Relaxed structures: Pnma BeAl2O4(101) on Cmcm Ta3N5(110)

1 cell of BeAl2O4(101) on 1 of Ta3N5(110), with [010] along [1-10]; the film is strained by +0.3% and −0.9% in the plane and +0.3% along its normal. The learned potential PET-MAD placed the film on the substrate, for up to three pairs of terminations. DFT then relaxed up to 6 Å on each side of the interface, with the rest of the substrate held and the rest of the film rigid, and the same atoms of each slab alone.

The interface (40 Al, 20 Be, 70 N, 80 O and 42 Ta atoms), relaxed in r2SCAN+rVV10:
252
Lattice="5.4743 0 0 0 10.272 0 0 0 60.48" pbc="T T F"
N 0.017 5.902 7.81
N 0.022 9.509 7.812
N 0.725 2.568 8.113
Ta 0.86 7.705 8.346
Ta 1.366 0.642 8.531
Ta 1.364 4.5 8.531
N 2.427 9.009 8.649
N 2.422 6.398 8.653
N 3.302 1.212 9.013
N 3.303 3.927 9.008
Ta 4.069 5.758 9.289
Ta 4.071 9.65 9.291
Ta 4.644 2.568 9.566
N 5.16 7.705 9.837
N 0.367 0.751 10.099
N 0.366 4.384 10.098
N 3.914 5.898 11.404
N 3.913 9.512 11.404
N 4.569 2.568 11.66
Ta 4.955 7.702 11.863
Ta 0.092 0.607 12.091
Ta 0.092 4.526 12.091
N 0.919 6.36 12.444
N 0.922 9.046 12.445
N 1.83 1.224 12.711
N 1.83 3.912 12.711
Ta 2.659 5.753 13.025
Ta 2.659 9.655 13.025
Ta 3.265 2.568 13.254
N 3.649 7.704 13.399
N 4.333 0.757 13.658
N 4.333 4.379 13.658
N 2.53 5.893 15.047
N 2.53 9.515 15.047
N 3.214 2.568 15.306
Ta 3.597 7.704 15.451
Ta 4.203 0.617 15.68
Ta 4.203 4.519 15.68
N 5.033 6.36 15.994
N 5.033 9.048 15.994
N 0.459 1.224 16.335
N 0.459 3.912 16.335
Ta 1.289 5.753 16.649
Ta 1.289 9.655 16.649
Ta 1.895 2.568 16.878
N 2.278 7.704 17.023
N 2.962 0.757 17.282
N 2.962 4.379 17.282
N 1.159 5.893 18.671
N 1.159 9.515 18.671
N 1.843 2.568 18.929
Ta 2.226 7.704 19.074
Ta 2.832 0.617 19.304
Ta 2.832 4.519 19.304
N 3.662 6.36 19.617
N 3.662 9.048 19.617
N 4.563 1.224 19.958
N 4.563 3.912 19.958
Ta 5.392 5.753 20.272
Ta 5.392 9.655 20.272
Ta 0.524 2.568 20.501
N 0.907 7.704 20.646
N 1.591 0.757 20.905
N 1.591 4.379 20.905
N 5.263 5.893 22.294
N 5.263 9.515 22.294
N 0.472 2.568 22.553
Ta 0.856 7.704 22.698
Ta 1.462 0.617 22.927
Ta 1.462 4.519 22.927
N 2.291 6.36 23.241
N 2.291 9.048 23.241
N 3.192 1.224 23.582
N 3.192 3.912 23.582
Ta 4.021 5.753 23.895
Ta 4.021 9.655 23.895
Ta 4.627 2.568 24.125
N 5.011 7.704 24.27
N 0.221 0.757 24.529
N 0.221 4.379 24.529
N 3.892 5.893 25.917
N 3.892 9.515 25.917
N 4.576 2.568 26.176
Ta 4.959 7.704 26.321
Ta 0.091 0.617 26.55
Ta 0.091 4.519 26.55
N 0.908 6.357 26.84
N 0.919 9.05 26.892
N 1.833 3.885 27.119
N 1.826 1.229 27.206
Ta 2.63 5.694 27.41
Ta 2.645 9.681 27.54
Ta 3.296 2.545 27.799
N 3.608 7.699 27.844
N 4.347 0.821 28.219
N 4.346 4.322 28.176
N 2.499 5.746 29.364
N 2.523 9.572 29.564
Ta 3.711 7.702 29.836
N 3.099 2.585 29.944
Ta 4.216 4.453 30.219
N 5.1 9.086 30.232
Ta 4.14 0.617 30.329
N 4.967 6.301 30.476
N 0.459 3.803 30.746
Ta 1.393 5.75 30.847
N 2.244 7.531 31.186
Ta 1.315 9.512 31.173
N 0.273 1.032 31.468
Ta 1.917 2.62 31.638
N 2.8 0.71 31.825
N 2.79 4.65 31.826
Be 2.903 7.839 32.652
O 4.111 8.749 33.012
O 1.601 8.893 33.053
Be 0.212 1.146 33.229
O 0.366 2.779 33.363
O 2.922 2.905 33.453
Al 2.949 4.944 33.697
Al 3.006 10.129 33.653
O 2.904 6.743 33.849
O 4.45 0.842 34.239
O 0.224 6.659 34.155
O 1.501 0.806 34.313
Al 4.372 2.661 34.596
Al 4.35 7.812 34.585
Al 1.607 2.621 34.729
Al 1.534 7.81 34.675
O 1.699 4.522 35.015
O 4.245 4.512 34.952
O 2.936 8.941 35.184
O 0.196 8.866 35.453
Al 0.225 5.556 35.67
Al 0.232 0.385 35.776
O 0.212 2.316 35.885
O 2.992 2.591 35.968
Be 2.976 4.229 36.04
O 4.389 6.899 36.326
O 1.495 6.91 36.352
Be 2.954 9.629 36.569
Be 0.191 7.832 36.761
O 1.677 0.306 36.989
O 4.238 0.302 36.975
Be 0.215 2.96 37.304
O 0.216 4.622 37.328
O 2.96 4.888 37.441
Al 2.954 6.821 37.535
Al 2.965 1.696 37.597
O 2.957 8.628 37.896
O 0.22 8.515 38.17
O 1.503 2.683 38.287
O 4.411 2.683 38.287
Al 1.589 4.539 38.661
Al 4.325 4.537 38.66
Al 1.588 9.676 38.661
Al 4.326 9.674 38.661
O 1.675 6.393 39.034
O 4.241 6.392 39.034
O 2.958 0.561 39.153
O 0.22 0.45 39.426
Al 0.221 7.372 39.732
Al 0.22 2.261 39.777
O 0.22 4.182 39.875
O 2.957 4.455 39.965
Be 2.958 6.118 40.027
O 1.505 8.779 40.342
O 4.41 8.779 40.342
Be 2.958 1.239 40.557
Be 0.22 9.699 40.772
O 1.673 2.162 40.985
O 4.242 2.16 40.985
Be 0.22 4.822 41.299
O 0.221 6.483 41.362
O 2.957 6.759 41.45
Al 2.958 8.681 41.55
Al 2.957 3.567 41.595
O 2.957 0.219 41.901
O 0.22 0.106 42.175
O 1.503 4.547 42.292
O 4.411 4.546 42.292
Al 1.588 1.268 42.666
Al 4.326 1.266 42.666
Al 1.589 6.402 42.666
Al 4.325 6.401 42.665
O 1.675 8.257 43.038
O 4.241 8.256 43.039
O 2.958 2.425 43.158
O 0.22 2.314 43.431
Al 0.221 9.236 43.737
Al 0.22 4.125 43.782
O 0.22 6.045 43.88
O 2.957 6.319 43.969
Be 2.958 7.981 44.031
O 1.505 0.37 44.347
O 4.41 0.37 44.346
Be 2.958 3.103 44.561
Be 0.22 1.29 44.777
O 1.673 4.025 44.99
O 4.242 4.024 44.99
Be 0.22 6.686 45.304
O 0.221 8.347 45.367
O 2.957 8.623 45.455
Al 2.958 0.273 45.555
Al 2.957 5.431 45.6
O 2.957 2.083 45.906
O 0.22 1.97 46.18
O 1.503 6.411 46.297
O 4.411 6.41 46.297
Al 1.588 3.131 46.671
Al 4.326 3.13 46.671
Al 1.589 8.266 46.67
Al 4.325 8.264 46.67
O 1.675 10.12 47.043
O 4.241 10.119 47.044
O 2.958 4.288 47.163
O 0.22 4.178 47.436
Al 0.221 0.83 47.756
Al 0.22 5.982 47.798
O 0.22 7.916 47.861
O 2.956 8.175 47.969
Be 2.958 9.845 48.055
O 1.493 2.237 48.361
O 4.421 2.238 48.362
Be 2.957 4.941 48.59
Be 0.22 3.206 48.753
O 1.663 5.868 48.995
O 4.251 5.867 48.995
Be 0.221 8.635 49.215
O 0.221 10.24 49.407
O 2.957 0.239 49.49
Al 2.957 2.117 49.509
Al 2.957 7.218 49.594
O 2.956 3.899 49.914
O 0.219 3.923 50.135
O 1.512 8.247 50.21
O 4.401 8.247 50.21
Al 1.657 4.991 50.763
Al 4.256 4.99 50.764
Al 1.585 10.085 50.79
Al 4.33 10.086 50.788
O 2.957 6.162 51.144
O 1.623 1.693 51.167
O 4.293 1.692 51.167
Al 0.219 7.839 51.402
Al 0.22 2.81 51.597
O 0.219 6.119 51.678
Be 2.957 1.327 51.942
O 0.219 9.529 51.926
O 2.958 10.06 51.983
O 1.437 4.021 52.352
O 4.476 4.02 52.354
Be 0.219 4.859 52.681

The strained slab of Pnma BeAl2O4(101) alone (40 Al, 20 Be and 80 O atoms), relaxed in r2SCAN+rVV10:
140
Lattice="5.4743 0 0 0 10.272 0 0 0 33.6" pbc="T T F"
Be 2.953 7.942 6.775
O 1.738 8.781 7.11
O 4.168 8.78 7.11
Be 0.215 1.2 7.516
O 0.215 2.736 7.479
O 2.953 3.272 7.534
O 2.953 6.682 7.785
Al 2.953 9.993 7.865
Al 2.953 4.963 8.053
O 1.548 0.836 8.298
O 4.357 0.836 8.299
O 0.216 6.644 8.317
Al 1.589 2.718 8.671
Al 4.316 2.718 8.671
Al 1.515 7.815 8.695
Al 4.39 7.815 8.695
O 1.659 4.556 9.246
O 4.247 4.556 9.246
O 2.953 8.882 9.331
O 0.215 8.905 9.547
Al 0.215 5.587 9.866
Al 0.216 0.415 9.951
O 0.215 2.295 9.974
O 2.953 2.565 10.052
Be 2.953 4.171 10.245
O 1.51 6.938 10.466
O 4.396 6.938 10.467
Be 2.953 9.599 10.711
Be 0.216 7.864 10.875
O 1.678 0.296 11.103
O 4.228 0.295 11.102
Be 0.216 2.958 11.407
O 0.216 4.629 11.493
O 2.953 4.888 11.599
Al 2.953 1.703 11.71
Al 2.953 6.825 11.668
O 2.953 8.628 12.03
O 0.216 8.515 12.304
O 1.499 2.684 12.421
O 4.407 2.683 12.421
Al 1.585 4.539 12.795
Al 4.321 4.538 12.795
Al 1.583 9.677 12.796
Al 4.322 9.675 12.796
O 1.671 6.394 13.168
O 4.237 6.393 13.168
O 2.953 0.562 13.287
O 0.216 0.451 13.56
Al 0.216 2.262 13.911
Al 0.216 7.372 13.866
O 0.216 4.183 14.009
O 2.953 4.456 14.099
Be 2.954 6.118 14.161
O 1.501 8.78 14.476
O 4.405 8.78 14.476
Be 2.953 1.24 14.691
Be 0.216 9.699 14.906
O 1.669 2.162 15.119
O 4.238 2.161 15.12
Be 0.216 4.823 15.434
O 0.216 6.484 15.496
O 2.953 6.76 15.585
Al 2.953 3.568 15.73
Al 2.953 8.682 15.684
O 2.953 0.22 16.035
O 0.216 0.107 16.309
O 1.499 4.548 16.426
O 4.407 4.547 16.426
Al 1.583 1.268 16.801
Al 4.322 1.267 16.801
Al 1.585 6.403 16.8
Al 4.321 6.401 16.799
O 1.671 8.257 17.173
O 4.237 8.256 17.173
O 2.953 2.425 17.292
O 0.216 2.314 17.565
Al 0.216 4.125 17.916
Al 0.216 9.236 17.871
O 0.216 6.046 18.014
O 2.953 6.319 18.104
Be 2.954 7.982 18.166
O 1.501 0.371 18.481
O 4.405 0.371 18.481
Be 2.953 3.103 18.696
Be 0.216 1.291 18.911
O 1.669 4.026 19.124
O 4.238 4.025 19.125
Be 0.216 6.686 19.438
O 0.216 8.348 19.501
O 2.953 8.623 19.589
Al 2.953 0.273 19.689
Al 2.953 5.431 19.735
O 2.953 2.083 20.04
O 0.216 1.971 20.314
O 1.499 6.411 20.431
O 4.407 6.411 20.431
Al 1.583 3.132 20.805
Al 4.322 3.13 20.805
Al 1.585 8.267 20.805
Al 4.321 8.265 20.804
O 1.671 10.121 21.177
O 4.237 10.12 21.178
O 2.953 4.289 21.297
O 0.216 4.178 21.57
Al 0.216 0.831 21.891
Al 0.216 5.982 21.932
O 0.216 7.917 21.996
O 2.952 8.176 22.103
Be 2.953 9.845 22.189
O 1.488 2.238 22.495
O 4.417 2.239 22.496
Be 2.953 4.941 22.724
Be 0.215 3.207 22.887
O 1.659 5.869 23.129
O 4.247 5.867 23.129
Be 0.216 8.636 23.349
O 0.216 10.241 23.542
O 2.953 0.24 23.624
Al 2.952 2.118 23.643
Al 2.953 7.218 23.729
O 2.952 3.9 24.048
O 0.215 3.924 24.269
O 1.508 8.247 24.345
O 4.397 8.248 24.345
Al 1.653 4.992 24.897
Al 4.252 4.99 24.898
Al 1.58 10.086 24.924
Al 4.326 10.086 24.922
O 1.618 1.693 25.301
O 4.289 1.693 25.301
O 2.953 6.163 25.278
Al 0.215 7.839 25.536
Al 0.216 2.81 25.731
O 0.215 6.119 25.812
Be 2.953 1.328 26.076
O 0.214 9.53 26.06
O 2.953 10.061 26.117
O 1.433 4.021 26.487
O 4.472 4.021 26.488
Be 0.215 4.86 26.816
